Relaxed structures from a DFT study of an ordered monolayer of the phosphonic acid C12H27O3P (R-PO(OH)2 → RPO3* + H2, R = dodecyl) on bare Co(0001)

They can include metastable forms, forms that only their symmetry keeps from distorting, and reference structures, such as a clean host or a free molecule. Many lattices were held, and may come from another functional. Learned potentials proposed many of the starting structures, and made any amorphous part.

A slab (12 C, 16 Co, 25 H, 3 O and 1 P atoms, net moment 27 μB), relaxed in rev-vdW-DF2 with the first 8 atoms held:
57
Lattice="2.4633 4.2666 0 -4.9267 0 0 0 0 42" pbc="T T F"
Co -2.463 1.422 1
Co 0 1.422 1
Co -1.232 3.555 1
Co 1.232 3.555 1
Co -3.695 0.711 3.001
Co -1.232 0.711 3.001
Co -2.463 2.844 3.001
Co 0 2.844 3.001
Co -2.434 1.435 5.004
Co -0.002 1.427 5.001
Co -1.248 3.54 5.022
Co 1.234 3.531 5.068
Co -3.623 0.735 6.835
Co -1.203 0.684 6.948
Co -0.077 2.839 6.988
Co -2.506 2.88 7.251
O -0.359 0.123 8.729
O -3.056 1.397 8.651
O -0.305 2.674 9.002
P 0.431 1.358 9.295
H -3.779 0.078 11.111
C -4.234 1.084 11.052
H -2.418 2.256 11.056
H -0.29 1.035 11.555
C -3.314 2.13 11.691
H 1.105 3.114 11.701
H -2.402 0.742 13.073
C -2.897 1.734 13.108
H -1.069 2.89 13.134
H -3.797 1.596 13.739
C -1.958 2.735 13.776
H -2.457 3.722 13.842
H -1.003 1.313 15.097
C -1.505 2.298 15.169
H 0.317 3.465 15.204
H -2.393 2.134 15.81
C -0.566 3.291 15.85
H -3.535 0.006 15.938
H 0.406 1.851 17.14
C -0.101 2.832 17.231
H 1.72 4.001 17.282
H -0.984 2.653 17.875
C 0.835 3.82 17.924
H -2.136 0.533 18.02
H -3.123 2.37 19.205
C 1.294 3.349 19.303
H -4.274 0.249 19.382
H 0.407 3.161 19.938
C -0.24 0.065 20.011
H -0.747 1.046 20.103
H -1.748 2.884 21.3
C -2.261 3.86 21.396
H -2.897 0.779 21.513
H 1.772 3.671 22.019
C -3.807 0.587 22.105
H 0.613 1.555 22.253
H -3.494 0.219 23.095

A slab (12 C, 16 Co, 25 H, 3 O and 1 P atoms, net moment 27.2 μB), relaxed in rev-vdW-DF2 with the first 8 atoms held:
57
Lattice="2.4633 4.2666 0 -4.9267 0 0 0 0 42" pbc="T T F"
Co -2.463 1.422 1
Co 0 1.422 1
Co -1.232 3.555 1
Co 1.232 3.555 1
Co -3.695 0.711 3.001
Co -1.232 0.711 3.001
Co -2.463 2.844 3.001
Co 0 2.844 3.001
Co -2.463 1.42 4.989
Co -0.027 1.439 5.033
Co 1.231 3.522 5.027
Co -1.201 3.571 5.034
Co -1.274 0.61 6.906
Co -3.758 0.797 6.921
Co -2.365 2.852 6.905
Co -0.002 2.84 7.538
O -1.741 0.12 8.837
O -1.704 2.685 8.815
O -3.942 1.433 8.884
P -2.452 1.416 9.335
C -2.325 1.452 11.13
H -2.474 3.606 11.188
H -1.244 1.335 11.328
H -2.828 0.556 11.536
H 0.98 2.777 11.703
C -2.843 2.742 11.772
C -2.389 2.863 13.229
H -0.011 0.754 13.304
H -1.284 2.789 13.263
H -2.764 1.999 13.812
H 1.006 4.225 13.936
C 2.112 4.16 13.912
C -4.723 0.034 15.329
H -1.154 4.231 15.293
H 0.116 2.194 15.388
H -2.593 3.442 15.945
C -0.192 1.337 16.019
H -1.296 1.397 16.089
H -3.406 1.439 17.338
C 0.417 1.494 17.412
H 0.318 3.655 17.475
H 0.117 0.636 18.044
C 0.026 2.795 18.11
H -1.077 2.847 18.196
H -3.171 2.901 19.406
C 0.652 2.951 19.495
H -1.908 0.846 19.578
H 0.364 2.088 20.126
C 0.263 4.247 20.204
H -3.304 0.032 20.289
H -0.477 0.081 21.504
C -1.579 0.126 21.593
H -1.69 2.301 21.707
H 0.596 3.525 22.214
C -1.984 1.418 22.298
H -3.076 1.465 22.439
H -1.515 1.507 23.291

A slab (12 C, 16 Co, 25 H, 3 O and 1 P atoms, net moment 27.2 μB), relaxed in rev-vdW-DF2 with the first 8 atoms held:
57
Lattice="2.4633 4.2666 0 -4.9267 0 0 0 0 42" pbc="T T F"
Co -2.463 1.422 1
Co 0 1.422 1
Co -1.232 3.555 1
Co 1.232 3.555 1
Co -3.695 0.711 3.001
Co -1.232 0.711 3.001
Co -2.463 2.844 3.001
Co 0 2.844 3.001
Co -2.492 1.435 5.035
Co 0.001 1.388 5.028
Co -1.202 3.572 5.026
Co 1.234 3.557 4.987
Co -1.329 0.722 6.915
Co 0.047 2.754 6.898
Co -2.392 2.932 6.903
Co -3.684 0.714 7.531
O 0.52 2.27 8.799
O -2.201 3.583 8.833
O -1.978 0.566 8.881
P 1.246 3.551 9.328
H -0.663 2.436 11.119
C 1.272 3.398 11.121
H -2.991 2.533 11.303
H -0.691 0.018 11.548
H -0.691 4.087 11.747
C -0.103 3.15 11.751
H 0.636 1.676 13.142
H -1.888 1.594 13.205
C 0.025 2.6 13.173
C -1.308 2.286 13.846
H 0.596 3.312 13.801
H -1.916 3.209 13.92
H -0.537 0.744 15.15
C -1.146 1.666 15.234
H -3.061 0.66 15.268
C -2.469 1.333 15.919
H -0.561 2.351 15.878
H -3.072 2.256 16.022
H 0.774 4.027 17.184
C -2.292 0.684 17.291
H -1.744 3.945 17.342
H -1.695 1.355 17.94
C -3.608 0.349 17.988
H 0.718 1.273 18.099
H -0.356 3.041 19.243
H -2.869 2.963 19.441
C -0.953 3.967 19.358
H -2.808 0.369 19.997
C -2.261 3.638 20.074
H -0.396 0.297 20.185
H -1.468 2.07 21.33
C -2.055 3 21.448
H 0.931 2.013 21.579
H -1.435 3.67 22.07
C -3.363 2.693 22.172
H 0.983 3.614 22.347
H -3.185 2.219 23.151

A slab (12 C, 20 Co, 25 H, 3 O and 1 P atoms, net moment 33.1 μB), relaxed in rev-vdW-DF2 with the first 10 atoms held:
61
Lattice="-6.1583 -2.1333 0 0 -4.2666 0 0 0 42" pbc="T T F"
Co -3.695 -4.978 1
Co -4.927 -2.844 1
Co -2.463 -2.844 1
Co 0 -2.844 1
Co -1.232 -0.711 1
Co -4.927 -5.689 3.001
Co -3.695 -3.555 3.001
Co -1.232 -3.555 3.001
Co -2.463 -1.422 3.001
Co 0 -1.422 3.001
Co -3.687 -4.985 5.011
Co -4.937 -2.854 5.028
Co -2.45 -2.843 5.011
Co -0.008 -2.836 5.029
Co -1.222 -0.717 5.077
Co -4.936 -5.691 6.93
Co -3.693 -3.568 6.925
Co -1.236 -3.53 7.001
Co -2.519 -1.436 6.98
Co -6.112 -3.558 7.064
O -1.323 -3.541 8.896
O -2.653 -1.379 8.875
O -6.136 -3.501 9.003
P -1.336 -0.729 9.421
H -3.091 -3.427 10.958
H -3.699 -5.061 11.189
C -1.538 -0.661 11.21
C -2.927 -4.354 11.541
H -0.726 -4.294 11.61
H -1.404 -1.674 11.627
H -4.694 -2.609 12.71
H -5.281 -4.253 12.986
C -3.127 -4.063 13.027
C -4.524 -3.517 13.323
H -2.366 -3.335 13.374
H -2.957 -4.984 13.619
H -0.178 -3.882 14.473
C -4.754 -3.188 14.796
H -0.75 -1.264 14.759
C -6.155 -2.653 15.087
H -4.002 -2.445 15.129
H -4.574 -4.094 15.409
H -1.817 -3.023 16.254
H -2.373 -4.675 16.548
C -0.221 -0.185 16.56
H -5.629 -5.836 16.883
C -1.621 -3.925 16.867
H -0.027 -1.087 17.174
H -3.43 -2.164 18.066
C -1.827 -3.592 18.344
H -3.98 -3.817 18.361
C -3.224 -3.068 18.671
H -1.074 -2.842 18.657
H -1.624 -4.495 18.953
H -5.048 -5.584 19.896
H -5.58 -2.981 20.223
C -3.413 -2.74 20.153
C -4.816 -2.226 20.475
H -2.66 -1.987 20.456
H -3.199 -3.643 20.755
H -4.927 -1.981 21.543

A slab (12 C, 20 Co, 25 H, 3 O and 1 P atoms, net moment 33.2 μB), relaxed in rev-vdW-DF2 with the first 10 atoms held:
61
Lattice="-6.1583 -2.1333 0 0 -4.2666 0 0 0 42" pbc="T T F"
Co -3.695 -4.978 1
Co -4.927 -2.844 1
Co -2.463 -2.844 1
Co 0 -2.844 1
Co -1.232 -0.711 1
Co -4.927 -5.689 3.001
Co -3.695 -3.555 3.001
Co -1.232 -3.555 3.001
Co -2.463 -1.422 3.001
Co 0 -1.422 3.001
Co -3.694 -4.976 4.993
Co -4.921 -2.854 5.006
Co -0.014 -2.846 5.047
Co -2.44 -2.847 5.053
Co -1.214 -0.693 5.064
Co -4.929 -5.726 6.914
Co -3.707 -3.552 6.949
Co -2.525 -1.385 6.92
Co -6.114 -3.586 6.983
Co -1.235 -3.532 7.219
O -2.181 -4.687 8.581
O -0.482 -2.278 8.66
P -1.486 -1.442 9.636
H -5.915 -6.259 10.078
O -2.488 -2.294 10.321
C -0.387 -0.509 10.709
H -5.026 -4.172 10.94
H -1.042 -4.118 11.308
C -5.665 -3.543 11.587
H -4.219 -1.981 11.895
H -0.14 -2.092 12.182
H -3.191 -4.183 12.535
C -4.767 -2.715 12.506
H -5.39 -2.144 13.221
C -3.751 -3.567 13.264
H -2.222 -2.055 13.391
H -4.275 -4.281 13.929
C -2.763 -2.734 14.078
H -1.226 -4.252 14.169
H -3.316 -2.077 14.777
C -1.76 -3.575 14.864
H -0.18 -2.099 14.938
H -2.303 -4.238 15.563
C -0.742 -2.743 15.642
H -5.386 -2.148 15.784
H -1.278 -2.048 16.317
C -5.918 -5.716 16.457
H -4.332 -4.249 16.52
C -4.899 -4.881 17.231
H -0.322 -4.221 17.165
H -3.379 -2.145 17.393
H -5.432 -4.176 17.896
H -2.376 -4.21 18.122
C -3.921 -1.447 18.059
C -2.913 -4.865 18.833
H -4.488 -2.083 18.766
H -1.328 -2.093 18.986
H -3.461 -4.184 19.51
C -1.901 -1.413 19.638
H -1.182 -0.759 20.156
H -2.402 -2.032 20.4

A slab (12 C, 20 Co, 25 H, 3 O and 1 P atoms, net moment 33.1 μB), relaxed in rev-vdW-DF2 with the first 10 atoms held:
61
Lattice="-6.1583 -2.1333 0 0 -4.2666 0 0 0 42" pbc="T T F"
Co -3.695 -4.978 1
Co -4.927 -2.844 1
Co -2.463 -2.844 1
Co 0 -2.844 1
Co -1.232 -0.711 1
Co -4.927 -5.689 3.001
Co -3.695 -3.555 3.001
Co -1.232 -3.555 3.001
Co -2.463 -1.422 3.001
Co 0 -1.422 3.001
Co -6.141 -4.971 5.043
Co -3.707 -4.978 5.024
Co -2.465 -2.85 5.011
Co -1.215 -0.72 5.028
Co -4.931 -2.852 5.055
Co -1.22 -3.551 6.929
Co -2.465 -1.422 6.926
Co -4.92 -5.716 7.016
Co -3.639 -3.554 6.972
Co -0.041 -1.419 7.056
O -4.827 -5.696 8.922
O -3.501 -3.596 8.863
O -0.017 -1.472 8.983
P -4.818 -4.234 9.421
H -2.488 -4.086 11.12
C -4.644 -4.216 11.217
H -3.089 -1.468 11.242
H -5.449 -4.841 11.644
C -3.247 -4.709 11.627
H -4.818 -3.18 11.56
H -0.863 -4.487 12.922
C -3.004 -4.674 13.135
H -1.416 -1.881 13.164
H -3.184 -3.648 13.514
C -1.582 -0.837 13.499
H -3.737 -5.322 13.658
H -5.284 -2.655 14.718
H -5.818 -4.309 15.037
C -1.262 -0.718 14.988
H -1.437 -3.94 15.316
C -5.987 -3.254 15.331
H -1.971 -1.338 15.572
H -3.506 -2.886 16.517
C -5.641 -3.076 16.809
H -4.038 -4.531 16.878
C -4.205 -3.47 17.149
H -5.81 -2.02 17.099
H -0.184 -1.538 17.427
H -1.715 -3.064 18.342
C -3.852 -3.258 18.621
H -2.245 -4.709 18.702
H -4.019 -2.196 18.888
C -2.417 -3.648 18.971
H -4.552 -3.839 19.253
H -6.076 -5.365 20.173
C -2.072 -3.434 20.445
H -0.441 -0.613 20.572
H -2.251 -2.375 20.709
C -0.63 -3.814 20.781
H -2.769 -4.024 21.07
H -0.394 -3.631 21.841

A slab (12 C, 24 Co, 25 H, 3 O and 1 P atoms, net moment 39.9 μB), relaxed in rev-vdW-DF2 with the first 12 atoms held:
65
Lattice="-1.2317 6.3999 0 -4.9267 0 0 0 0 42" pbc="T T F"
Co -4.927 1.422 1
Co -2.463 1.422 1
Co -3.695 3.555 1
Co -1.232 3.555 1
Co -4.927 5.689 1
Co -2.463 5.689 1
Co -3.695 0.711 3.001
Co -1.232 0.711 3.001
Co -4.927 2.844 3.001
Co -2.463 2.844 3.001
Co -3.695 4.978 3.001
Co -1.232 4.978 3.001
Co -4.909 1.424 5.03
Co -2.466 1.421 5.017
Co -3.71 3.58 5.049
Co -1.229 3.566 4.988
Co -4.908 5.7 5.068
Co -2.47 5.683 5.053
Co -1.202 0.689 6.938
Co -2.463 2.819 6.893
Co -5.011 2.861 6.949
Co -3.681 0.731 7.05
Co -1.202 4.999 6.953
Co -3.644 4.968 7.128
O -2.953 1.874 8.591
O -5.253 2.895 8.918
O -3.204 4.423 9.03
P -3.776 3.018 9.354
H -4.018 0.503 10.446
C -3.615 2.542 11.083
H -0.465 1.301 11.211
C -4.296 1.173 11.28
H -2.533 2.488 11.295
H -4.046 3.322 11.733
H -5.692 4.924 11.833
H -2.833 0.316 12.615
C -3.928 0.479 12.589
C -5.875 5.534 12.74
H -2.044 5.703 12.763
H -1.075 2.788 13.268
H -4.162 1.128 13.455
H -4.36 4.579 13.952
C -5.453 4.759 13.987
C -1.25 3.423 14.159
H -2.343 3.598 14.192
H -1.383 0.692 14.719
H -5.622 5.384 14.885
H -4.653 2.486 15.375
C -0.82 2.665 15.415
C -1.542 1.332 15.609
H -2.634 1.51 15.656
H -2.917 5.013 16.16
H -0.984 3.306 16.303
H -4.934 0.394 16.809
C -1.099 0.576 16.863
C -3.056 5.645 17.059
H -4.146 5.829 17.131
H -3.192 2.896 17.591
H -1.254 1.216 17.753
H -1.503 4.699 18.222
C -2.593 4.874 18.296
C -3.317 3.54 18.477
H -4.4 3.692 18.62
H -2.739 5.503 19.194
H -2.941 2.986 19.352

A slab (12 C, 24 Co, 25 H, 3 O and 1 P atoms, net moment 40.1 μB), relaxed in rev-vdW-DF2 with the first 12 atoms held:
65
Lattice="-1.2317 6.3999 0 -4.9267 0 0 0 0 42" pbc="T T F"
Co -4.927 1.422 1
Co -2.463 1.422 1
Co -3.695 3.555 1
Co -1.232 3.555 1
Co -4.927 5.689 1
Co -2.463 5.689 1
Co -3.695 0.711 3.001
Co -1.232 0.711 3.001
Co -4.927 2.844 3.001
Co -2.463 2.844 3.001
Co -3.695 4.978 3.001
Co -1.232 4.978 3.001
Co -2.459 1.413 5.01
Co -3.706 3.568 5.007
Co -1.209 3.566 5.034
Co -2.451 5.697 5.049
Co -4.922 1.428 5.056
Co -4.925 5.696 5.055
Co -2.485 2.86 6.873
Co -3.695 0.7 6.998
Co -1.227 0.718 7
Co -4.906 2.852 7.008
Co -3.699 4.965 6.974
Co -1.244 5.006 7.028
O -2.266 1.552 8.588
O -2.235 4.138 8.645
O -5.013 2.802 9.055
P -1.601 2.828 9.277
H -1.348 0.703 10.986
C -2.059 2.782 11.005
H -3.115 3.106 11.032
H -3.836 0.624 11.138
H -1.461 3.561 11.504
C -1.886 1.394 11.661
C -3.228 0.779 12.049
H -3.874 5.1 12.154
H -1.257 1.494 12.56
H -1.443 5.247 12.591
H -3.783 1.507 12.673
C -4.312 5.87 12.82
C -5.626 5.356 13.401
H -5 3.287 13.49
H -3.587 6.01 13.645
H -2.556 3.298 13.863
H -6.046 6.119 14.084
C -5.471 4.038 14.156
C -1.855 3.476 14.7
H -1.165 1.433 14.873
H -4.759 4.18 14.99
H -3.663 1.412 15.16
H -2.341 4.237 15.341
C -1.676 2.188 15.502
C -2.99 1.607 16.016
H -3.522 5.97 16.213
H -0.999 2.378 16.354
H -6.023 5.939 16.458
H -3.503 2.365 16.638
C -2.817 0.325 16.829
C -5.368 6.137 17.324
H -4.659 4.088 17.546
H -2.155 0.524 17.694
H -4.664 0.494 17.934
C -5.187 4.856 18.136
H -1.228 4.431 18.449
H -4.591 5.042 19.045

A slab (12 C, 24 Co, 25 H, 3 O and 1 P atoms, net moment 39.3 μB), relaxed in rev-vdW-DF2 with the first 12 atoms held:
65
Lattice="-7.39 0 0 0 -4.2666 0 0 0 42" pbc="T T F"
Co -4.927 -2.844 1
Co -2.463 -2.844 1
Co 0 -2.844 1
Co -6.158 -0.711 1
Co -3.695 -0.711 1
Co -1.232 -0.711 1
Co -6.158 -3.555 3.001
Co -3.695 -3.555 3.001
Co -1.232 -3.555 3.001
Co -4.927 -1.422 3.001
Co -2.463 -1.422 3.001
Co 0 -1.422 3.001
Co -4.938 -2.853 5.014
Co -2.461 -2.858 5.022
Co -7.38 -2.839 5.036
Co -3.7 -0.724 5.01
Co -1.213 -0.726 5.034
Co -6.167 -0.724 5.076
Co -3.671 -3.574 6.935
Co -1.239 -3.562 6.946
Co -2.456 -1.426 6.939
Co -6.152 -3.534 6.99
Co -4.867 -1.443 6.972
Co -0.045 -1.429 7.088
O -6.025 -3.537 8.875
O -4.699 -1.376 8.871
O -7.364 -1.363 9.035
P -6.007 -0.714 9.427
H -4.254 -3.337 10.846
H -3.603 -0.692 11.043
C -5.754 -0.591 11.213
C -4.354 -4.259 11.449
H -6.555 -4.213 11.619
H -5.86 -1.589 11.673
H -2.528 -2.462 12.37
H -1.882 -4.093 12.557
C -4.008 -3.944 12.904
C -2.592 -3.368 13.003
H -4.736 -3.219 13.322
H -4.09 -0.59 13.525
H -0.683 -1.535 13.826
H -0.016 -3.162 14.012
C -2.138 -3.025 14.42
C -0.725 -2.439 14.465
H -2.846 -2.301 14.87
H -2.183 -3.93 15.057
H -6.206 -0.575 15.293
H -5.523 -2.197 15.463
C -0.254 -2.086 15.876
C -6.238 -1.486 15.922
H -0.969 -1.373 16.33
H -0.286 -2.993 16.511
H -4.316 -3.916 16.748
H -3.649 -1.276 16.93
C -5.769 -1.143 17.337
C -4.359 -0.556 17.383
H -6.48 -0.427 17.795
H -5.81 -2.053 17.966
H -2.396 -2.996 18.187
H -1.738 -0.361 18.445
C -2.471 -3.894 18.822
C -3.887 -0.204 18.795
H -4.593 -3.747 19.242
H -3.933 -1.107 19.431
H -2.164 -3.611 19.841
